Relaxed structures from a DFT study of interstitial O in amorphous In-Ga-Zn oxide (In:Ga:Zn = 10:1:1)

They can include metastable forms and reference structures, such as a clean host or a free molecule. Learned potentials proposed many of the starting structures, and made any amorphous part.

A periodic cell (Ga6In60O106Zn6, charge -2), relaxed in HSE06:
178
Lattice="13.3636 0 0 0 13.3636 0 0 0 13.3636" pbc="T T T"
O 0.413 1.907 0.022
In 6.354 10.014 0.143
In 4.282 3.357 0.153
In 10.65 3.59 0.343
O 3.381 8.159 0.269
O 0.947 6.123 0.561
In 8.071 6.423 0.663
O 1.434 10.075 0.811
O 2.291 13.129 0.796
O 4.31 5.537 0.912
O 11.112 1.587 0.968
O 12.509 4.193 1.066
O 4.569 10.643 1.228
O 2.576 3.092 1.304
In 7.7 3.296 1.292
O 6.675 8.197 1.294
Zn 8.342 12.554 1.271
O 9.976 9.803 1.507
In 2.704 6.714 1.6
O 7.926 1.134 1.849
O 5.685 2.863 1.774
In 13.101 9.329 1.764
O 7.333 11.01 1.79
O 4.694 0.071 1.858
In 12.93 2.247 1.981
O 7.116 5.152 2.051
O 12.192 7.549 2.15
O 10.141 12.7 2.124
In 2.758 1.21 2.283
O 9.623 3.325 2.328
In 2.861 9.954 2.29
Zn 5.188 4.678 2.635
In 13.018 5.698 2.579
In 8.243 9.185 2.613
O 8.795 7.117 2.691
In 6.131 1.035 2.912
In 9.863 1.254 2.897
Zn 5.518 7.868 2.881
O 3.64 8.111 3.047
In 5.52 11.273 2.984
O 12.653 10.87 3.081
O 0.841 1.145 3.184
In 10.649 11.006 3.186
O 1.622 6.256 3.305
Zn 10.661 7.464 3.317
O 0.395 3.833 3.438
O 1.228 9.082 3.381
O 3.5 11.371 3.727
O 11.635 2.14 3.811
O 3.964 3.699 3.932
O 11.344 5.723 3.892
O 5.574 6.184 3.919
O 6.447 9.389 3.884
In 7.688 5.932 4.03
O 9.891 9.12 4.131
O 6.518 12.591 4.114
O 3.441 1.025 4.298
In 10.5 3.929 4.263
In 2.168 4.527 4.343
O 8.483 4.194 4.724
O 6.101 1.729 4.821
In 2.311 7.804 4.831
In 0.569 10.487 4.769
O 9.131 1.16 4.928
In 0.139 2.223 4.882
Ga 2.971 12.711 4.884
O 10.152 11.563 5.135
Ga 4.474 2.518 5.264
O 1.193 12.384 5.396
O 3.033 5.956 5.722
In 7.583 2.734 5.849
O 7.177 6.939 5.909
In 6.442 8.969 5.941
O 2.275 9.619 5.853
In 5.166 5.991 6.013
O 12.423 9.739 5.963
Ga 9.541 13.045 5.961
O 1.278 3.669 6.072
O 0.639 7.126 6.1
In 6.144 12.665 6.114
O 11.246 3.738 6.244
O 5.713 3.847 6.235
In 10.308 9.658 6.151
O 3.956 12.476 6.432
O 4.648 8.154 6.652
O 13.279 1.374 6.776
O 3.63 2.261 6.925
Ga 12.815 8.209 6.903
O 5.859 10.708 6.948
O 8.338 9.163 6.95
O 8.08 12.488 6.974
O 11.054 7.584 7.118
In 3.668 10.389 7.238
In 11.172 1.981 7.26
In 1.551 5.667 7.324
O 10.665 0.034 7.392
In 0.677 12.69 7.378
O 8.728 2.344 7.526
O 9.014 5.38 7.464
In 11.138 5.484 7.475
O 6.118 0.835 7.559
In 1.578 2.534 7.852
In 8.162 7.16 7.942
O 5.111 5.677 8.076
In 4.139 0.489 8.161
In 4.709 3.663 8.203
O 13.088 5.126 8.231
O 10.364 10.41 8.217
In 8.142 10.806 8.249
O 1.783 10.98 8.24
O 2.028 0.514 8.46
In 7.914 0.761 8.744
O 2.589 4.304 8.686
O 13.054 8.699 8.658
O 2.361 7.022 8.811
In 4.529 7.504 8.774
In 8.624 3.936 8.988
O 6.575 7.83 9.105
O 12.948 12.602 9.128
O 11.661 2.292 9.224
O 3.762 9.414 9.263
In 1.575 8.95 9.401
In 10.974 12.147 9.359
O 4.105 12.214 9.412
O 6.413 3.478 9.487
O 10.668 4.896 9.536
In 11.172 8.873 9.542
O 8.954 12.42 9.576
O 4.124 2.065 9.657
O 9.244 8.005 9.749
O 0.806 2.57 9.917
In 12.591 4.128 10.041
O 7.017 10.551 9.956
Zn 13.088 0.916 10.14
In 2.106 12.032 10.079
O 8.833 2.195 10.196
O 8.127 5.537 10.191
O 6.759 0.291 10.432
In 2.392 5.593 10.487
In 5 10.763 10.57
Ga 10.539 2.04 10.705
In 6.281 5.1 10.9
O 4.41 6.192 10.874
O 11.713 7.318 10.942
In 7.41 8.513 10.873
O 1.026 10.393 10.937
In 5.791 1.934 11.001
In 2.554 2.005 11.019
In 9.9 6.265 10.97
O 11.078 10.452 11.019
O 11.286 0.385 11.107
O 1.397 0.237 11.306
O 1.688 7.793 11.33
O 0.451 5.181 11.406
In 7.843 12.054 11.36
O 11.312 3.341 11.748
O 5.476 9.029 11.808
O 3.357 11.277 11.87
O 2.758 3.897 11.953
Zn 12.788 10.693 11.976
O 5.979 3.561 12.306
O 6.834 6.676 12.275
In 13.285 7.152 12.269
O 8.251 9.827 12.316
O 4.173 1.336 12.377
In 2.355 9.532 12.432
O 5.995 11.811 12.411
In 4.886 7.138 12.744
O 9.609 7.212 12.838
In 10.235 9.224 12.878
O 9.042 12.751 12.86
Ga 0.866 0.123 13.11
O 12.406 9.039 13.093
O 12.809 12.297 13.137
In 10.986 13.234 13.194
In 1.035 4.012 13.255
O 8.817 4.424 13.278
In 4.208 12.662 13.316
